Relaxed structures from a DFT study of the Σ43 (761)[-111] symmetric tilt grain boundary in bcc Ta

They can include metastable forms and reference structures, such as a clean host or a free molecule. Learned potentials proposed many of the starting structures, and made any amorphous part.

One form of the boundary (Ta86), relaxed in r2SCAN:
86
Lattice="2.8621 0 0 0.954 17.6944 0 0 0 30.7588" pbc="T T T"
Ta 2.656 1.728 0.358
Ta 1.67 4.424 0.884
Ta 0.683 7.119 1.409
Ta 2.607 9.76 1.83
Ta 1.685 12.431 2.028
Ta 3.614 15.12 2.147
Ta 1.713 0.114 2.432
Ta 0.707 2.774 2.922
Ta 2.507 5.42 3.43
Ta 1.637 8.154 3.964
Ta 0.753 10.802 4.325
Ta 2.71 13.482 4.416
Ta 1.747 16.181 4.53
Ta 2.694 1.172 4.95
Ta 1.502 3.653 5.574
Ta 0.489 6.31 5.843
Ta 2.636 9.299 6.607
Ta 1.799 12.015 6.74
Ta 0.856 14.639 6.744
Ta 2.834 17.342 6.944
Ta 0.505 1.925 7.956
Ta 2.363 4.568 8.049
Ta 1.273 7.286 8.139
Ta 1.75 16.133 9.007
Ta 2.84 13.415 9.097
Ta 0.982 10.772 9.191
Ta 2.357 8.494 10.202
Ta 1.322 3.167 10.407
Ta 0.379 5.792 10.403
Ta 2.159 0.452 10.54
Ta 0.966 15.158 11.303
Ta 1.979 12.5 11.572
Ta 3.171 10.019 12.197
Ta 1.27 7.334 12.617
Ta 2.233 4.635 12.73
Ta 0.276 1.955 12.821
Ta 2.114 17.002 13.182
Ta 2.984 14.267 13.717
Ta 1.184 11.621 14.224
Ta 2.19 8.962 14.715
Ta 3.137 6.273 15
Ta 1.208 3.583 15.118
Ta 2.13 0.913 15.317
Ta 1.16 15.966 15.737
Ta 2.147 13.271 16.263
Ta 3.133 10.576 16.789
Ta 1.209 7.934 17.209
Ta 2.131 5.264 17.408
Ta 0.202 2.574 17.526
Ta 2.103 17.58 17.811
Ta 3.109 14.921 18.302
Ta 1.309 12.275 18.809
Ta 2.179 9.54 19.344
Ta 3.063 6.892 19.704
Ta 1.106 4.212 19.796
Ta 2.069 1.513 19.909
Ta 1.122 16.522 20.329
Ta 2.314 14.041 20.954
Ta 3.327 11.384 21.223
Ta 1.18 8.396 21.986
Ta 2.96 3.056 22.123
Ta 2.017 5.68 22.119
Ta 0.982 0.353 22.324
Ta 3.311 15.769 23.335
Ta 1.453 13.127 23.429
Ta 2.543 10.409 23.519
Ta 2.066 1.562 24.386
Ta 0.976 4.28 24.477
Ta 2.834 6.922 24.57
Ta 1.459 9.2 25.582
Ta 3.437 11.903 25.782
Ta 2.494 14.527 25.786
Ta 1.657 17.243 25.919
Ta 2.85 2.537 26.683
Ta 1.837 5.194 26.952
Ta 0.645 7.675 27.576
Ta 2.546 10.36 27.996
Ta 1.583 13.06 28.11
Ta 3.54 15.739 28.201
Ta 1.702 0.693 28.562
Ta 0.832 3.428 29.096
Ta 2.632 6.073 29.604
Ta 1.626 8.733 30.094
Ta 0.679 11.421 30.379
Ta 2.608 14.111 30.498
Ta 1.686 16.781 30.696

One form of the boundary (Ta78), relaxed in r2SCAN:
78
Lattice="2.8621 0 0 0.954 17.6944 0 0 0 27.9311" pbc="T T T"
Ta 2.169 11.385 0.116
Ta 1.165 14.099 0.59
Ta 3.053 16.836 0.967
Ta 1.159 1.828 1.24
Ta 0.239 4.424 1.584
Ta 2.181 7.019 1.929
Ta 1.24 9.706 2.202
Ta 3.128 12.443 2.579
Ta 2.124 15.157 3.052
Ta 0.126 0.138 3.403
Ta 2.114 2.838 3.8
Ta 1.222 5.439 4.208
Ta 3.176 8.082 4.386
Ta 2.217 10.799 4.596
Ta 1.251 13.521 5.056
Ta 2.941 16.039 5.603
Ta 0.979 1.014 5.785
Ta 0.239 3.924 6.501
Ta 2.271 6.63 6.684
Ta 1.332 9.25 6.754
Ta 3.323 11.95 7.005
Ta 1.95 14.242 8.001
Ta 1.746 1.917 8.082
Ta 0.945 16.902 8.052
Ta 1.473 5.395 9.134
Ta 0.468 8.055 9.082
Ta 2.223 10.764 9.052
Ta 2.846 3.103 10.13
Ta 0.855 0.403 10.381
Ta 2.748 15.478 10.45
Ta 0.716 12.772 10.634
Ta 1.456 9.861 11.35
Ta 2.464 7.191 11.531
Ta 0.774 4.674 12.078
Ta 1.74 1.952 12.538
Ta 3.653 16.929 12.748
Ta 1.699 14.286 12.927
Ta 2.591 11.685 13.335
Ta 0.603 8.985 13.732
Ta 1.647 6.31 14.082
Ta 2.651 3.596 14.556
Ta 0.763 0.859 14.933
Ta 2.658 15.866 15.206
Ta 0.716 13.271 15.55
Ta 1.636 10.675 15.894
Ta 2.576 7.988 16.167
Ta 0.688 5.251 16.544
Ta 1.692 2.538 17.018
Ta 3.69 17.557 17.368
Ta 1.702 14.857 17.765
Ta 2.594 12.256 18.173
Ta 0.64 9.613 18.352
Ta 1.599 6.895 18.562
Ta 2.565 4.174 19.022
Ta 0.875 1.656 19.568
Ta 2.837 16.681 19.75
Ta 3.577 13.77 20.466
Ta 1.545 11.064 20.65
Ta 2.484 8.444 20.719
Ta 0.493 5.744 20.97
Ta 2.871 0.793 22.018
Ta 1.866 3.453 21.966
Ta 2.07 15.777 22.048
Ta 1.593 6.93 23.018
Ta 3.348 9.64 23.048
Ta 2.343 12.3 23.099
Ta 0.97 14.591 24.095
Ta 2.961 17.291 24.346
Ta 1.068 2.217 24.416
Ta 3.1 4.923 24.599
Ta 2.36 7.833 25.315
Ta 1.352 10.503 25.497
Ta 3.042 13.021 26.044
Ta 2.076 15.742 26.504
Ta 0.163 0.765 26.714
Ta 2.117 3.409 26.892
Ta 1.225 6.01 27.3
Ta 3.213 8.71 27.697

One form of the boundary (Ta80), relaxed in r2SCAN:
80
Lattice="2.8621 0 0 0.954 17.6944 0 0 0 28.6245" pbc="T T T"
Ta 2.764 16.502 0.56
Ta 0.67 1.407 1.1
Ta 2.547 4.14 1.563
Ta 1.564 6.865 1.762
Ta 0.6 9.55 1.864
Ta 2.531 12.17 2.033
Ta 1.626 14.741 2.508
Ta 3.569 17.404 3.082
Ta 1.631 2.446 3.557
Ta 0.685 5.204 3.92
Ta 2.554 7.906 4.157
Ta 1.544 10.557 4.334
Ta 3.479 13.183 4.655
Ta 2.57 15.779 5.172
Ta 0.701 0.768 5.57
Ta 2.635 3.518 5.959
Ta 1.654 6.227 6.352
Ta 0.583 8.849 6.609
Ta 2.426 11.508 6.801
Ta 1.576 14.224 7.284
Ta 3.577 16.871 7.724
Ta 1.701 1.872 7.99
Ta 0.778 4.61 8.423
Ta 2.48 7.105 8.943
Ta 1.442 9.716 9.052
Ta 3.297 12.425 9.188
Ta 2.615 15.391 9.968
Ta 0.82 0.378 10.155
Ta 2.812 3.07 10.397
Ta 1.468 5.38 11.408
Ta 0.471 8.049 11.429
Ta 2.351 10.711 11.427
Ta 1.267 13.392 11.46
Ta 1.805 1.883 12.471
Ta 1.01 16.914 12.568
Ta 2.361 14.637 13.503
Ta 3.243 11.959 13.746
Ta 2.316 6.668 13.849
Ta 1.353 9.32 13.779
Ta 0.279 3.957 14.045
Ta 1.052 1.193 14.872
Ta 3.146 16.287 15.412
Ta 1.269 13.555 15.875
Ta 2.252 10.829 16.074
Ta 3.216 8.144 16.176
Ta 1.285 5.525 16.345
Ta 2.19 2.953 16.82
Ta 0.247 0.291 17.395
Ta 2.185 15.248 17.869
Ta 3.132 12.491 18.232
Ta 1.262 9.788 18.47
Ta 2.272 7.138 18.646
Ta 0.337 4.511 18.967
Ta 1.246 1.916 19.484
Ta 3.115 16.927 19.882
Ta 1.181 14.176 20.271
Ta 2.162 11.468 20.664
Ta 3.233 8.845 20.921
Ta 1.39 6.186 21.114
Ta 2.24 3.471 21.596
Ta 0.239 0.823 22.036
Ta 2.115 15.823 22.303
Ta 3.038 13.085 22.736
Ta 1.337 10.589 23.255
Ta 2.374 7.979 23.364
Ta 0.519 5.269 23.501
Ta 1.201 2.304 24.28
Ta 2.997 17.317 24.467
Ta 1.004 14.625 24.709
Ta 1.465 6.983 25.739
Ta 3.345 9.645 25.741
Ta 2.348 12.314 25.72
Ta 2.549 4.302 25.773
Ta 2.011 15.812 26.783
Ta 2.806 0.78 26.88
Ta 1.456 3.058 27.815
Ta 0.573 5.735 28.058
Ta 2.463 8.374 28.092
Ta 1.5 11.027 28.161
Ta 3.537 13.738 28.357

One form of the boundary (Ta80), relaxed in r2SCAN:
80
Lattice="2.8621 0 0 0.954 17.6944 0 0 0 28.6307" pbc="T T T"
Ta 1.677 14.101 0.042
Ta 3.705 16.812 0.235
Ta 1.811 1.738 0.309
Ta 0.944 4.442 0.545
Ta 2.443 6.745 1.483
Ta 1.425 9.389 1.525
Ta 3.178 12.085 1.575
Ta 0.948 0.541 2.645
Ta 2.701 3.238 2.594
Ta 2.92 15.592 2.687
Ta 1.421 13.289 3.625
Ta 3.228 7.965 3.935
Ta 2.288 10.585 3.86
Ta 1.2 5.254 4.128
Ta 1.921 2.345 4.911
Ta 1.035 17.389 5.11
Ta 2.214 14.873 5.589
Ta 3.178 12.145 6.013
Ta 1.273 9.416 6.216
Ta 2.185 6.759 6.407
Ta 3.066 4.154 6.848
Ta 1.08 1.472 7.333
Ta 3.089 16.513 7.664
Ta 1.224 13.806 8.044
Ta 2.167 11.056 8.382
Ta 3.139 8.356 8.662
Ta 1.221 5.716 9.002
Ta 2.118 3.131 9.483
Ta 0.2 0.491 9.823
Ta 2.126 15.486 10.103
Ta 3.069 12.736 10.441
Ta 1.204 10.029 10.822
Ta 2.259 7.375 11.152
Ta 0.273 4.693 11.637
Ta 1.154 2.088 12.078
Ta 3.02 17.125 12.269
Ta 1.115 14.397 12.472
Ta 2.079 11.669 12.896
Ta 3.258 9.152 13.375
Ta 1.418 6.503 13.574
Ta 2.139 3.593 14.357
Ta 0.111 0.883 14.55
Ta 2.005 15.956 14.625
Ta 2.872 13.253 14.86
Ta 2.391 8.306 15.84
Ta 1.373 10.95 15.798
Ta 0.638 5.61 15.891
Ta 1.115 14.457 16.91
Ta 0.896 2.102 17.003
Ta 2.868 17.153 16.961
Ta 2.395 4.405 17.94
Ta 1.528 7.109 18.176
Ta 0.588 9.73 18.25
Ta 2.616 12.441 18.443
Ta 1.895 15.35 19.227
Ta 2.781 0.305 19.426
Ta 1.602 2.821 19.904
Ta 0.638 5.55 20.328
Ta 2.543 8.278 20.531
Ta 1.631 10.935 20.722
Ta 0.75 13.54 21.164
Ta 2.736 16.222 21.648
Ta 0.727 1.182 21.979
Ta 2.592 3.889 22.359
Ta 1.649 6.639 22.697
Ta 0.677 9.338 22.977
Ta 2.595 11.978 23.318
Ta 1.698 14.563 23.798
Ta 3.616 17.204 24.138
Ta 1.69 2.208 24.418
Ta 0.747 4.958 24.757
Ta 2.612 7.666 25.137
Ta 1.557 10.32 25.468
Ta 3.543 13.001 25.952
Ta 2.662 15.606 26.394
Ta 0.796 0.569 26.585
Ta 2.701 3.298 26.788
Ta 1.737 6.026 27.212
Ta 0.558 8.542 27.69
Ta 2.398 11.192 27.889

The cleaved cell (Ta86, net moment 0.8 μB), relaxed in r2SCAN:
86
Lattice="2.8621 0 0 0.954 17.6944 0 0 0 43.7588" pbc="T T F"
Ta 2.107 16.179 6.873
Ta 3.125 13.636 7.189
Ta 1.174 10.982 7.578
Ta 2.141 8.333 7.92
Ta 3.104 5.7 8.245
Ta 1.154 3.047 8.485
Ta 2.186 0.291 8.731
Ta 1.183 15.293 9.226
Ta 2.144 12.611 9.601
Ta 3.09 9.95 9.981
Ta 1.19 7.29 10.331
Ta 2.149 4.615 10.608
Ta 0.23 1.939 10.851
Ta 2.143 16.976 11.275
Ta 3.094 14.276 11.688
Ta 1.184 11.583 12.106
Ta 2.142 8.927 12.488
Ta 3.092 6.266 12.815
Ta 1.185 3.604 13.062
Ta 2.141 0.929 13.347
Ta 1.177 15.938 13.76
Ta 2.147 13.234 14.213
Ta 3.109 10.553 14.636
Ta 1.179 7.924 15.039
Ta 2.115 5.279 15.298
Ta 0.191 2.594 15.494
Ta 2.092 17.58 15.815
Ta 3.102 14.904 16.272
Ta 1.284 12.25 16.715
Ta 2.154 9.534 17.196
Ta 3.046 6.904 17.577
Ta 1.087 4.232 17.717
Ta 2.054 1.527 17.883
Ta 1.106 16.528 18.312
Ta 2.289 14.038 18.889
Ta 3.292 11.377 19.119
Ta 1.156 8.419 19.868
Ta 1.994 5.705 20.024
Ta 2.934 3.083 20.069
Ta 0.947 0.383 20.295
Ta 3.282 15.795 21.288
Ta 2.522 10.431 21.415
Ta 1.42 13.145 21.353
Ta 2.045 1.584 22.344
Ta 0.943 4.298 22.406
Ta 2.805 6.947 22.471
Ta 1.424 9.23 23.464
Ta 3.411 11.93 23.69
Ta 2.471 14.552 23.735
Ta 1.633 17.266 23.891
Ta 2.815 2.53 24.64
Ta 1.812 5.191 24.869
Ta 0.629 7.681 25.447
Ta 2.531 10.375 25.876
Ta 1.564 13.079 26.042
Ta 3.523 15.751 26.182
Ta 1.677 0.687 26.563
Ta 0.807 3.403 27.044
Ta 2.625 6.057 27.487
Ta 1.615 8.732 27.944
Ta 0.668 11.441 28.265
Ta 2.592 14.126 28.461
Ta 1.656 16.772 28.72
Ta 2.632 1.706 29.122
Ta 1.67 4.387 29.545
Ta 0.7 7.091 29.998
Ta 2.618 9.776 30.412
Ta 1.662 12.452 30.697
Ta 3.569 15.113 30.944
Ta 1.665 0.08 31.271
Ta 0.707 2.736 31.652
Ta 2.617 5.429 32.071
Ta 1.666 8.129 32.484
Ta 0.707 10.786 32.908
Ta 2.626 13.463 33.151
Ta 1.667 16.137 33.428
Ta 2.613 1.103 33.778
Ta 1.667 3.764 34.158
Ta 0.706 6.445 34.533
Ta 2.663 9.138 35.027
Ta 1.631 11.894 35.274
Ta 3.581 14.547 35.514
Ta 2.618 17.18 35.839
Ta 0.697 2.135 36.181
Ta 2.648 4.789 36.57
Ta 1.63 7.332 36.886
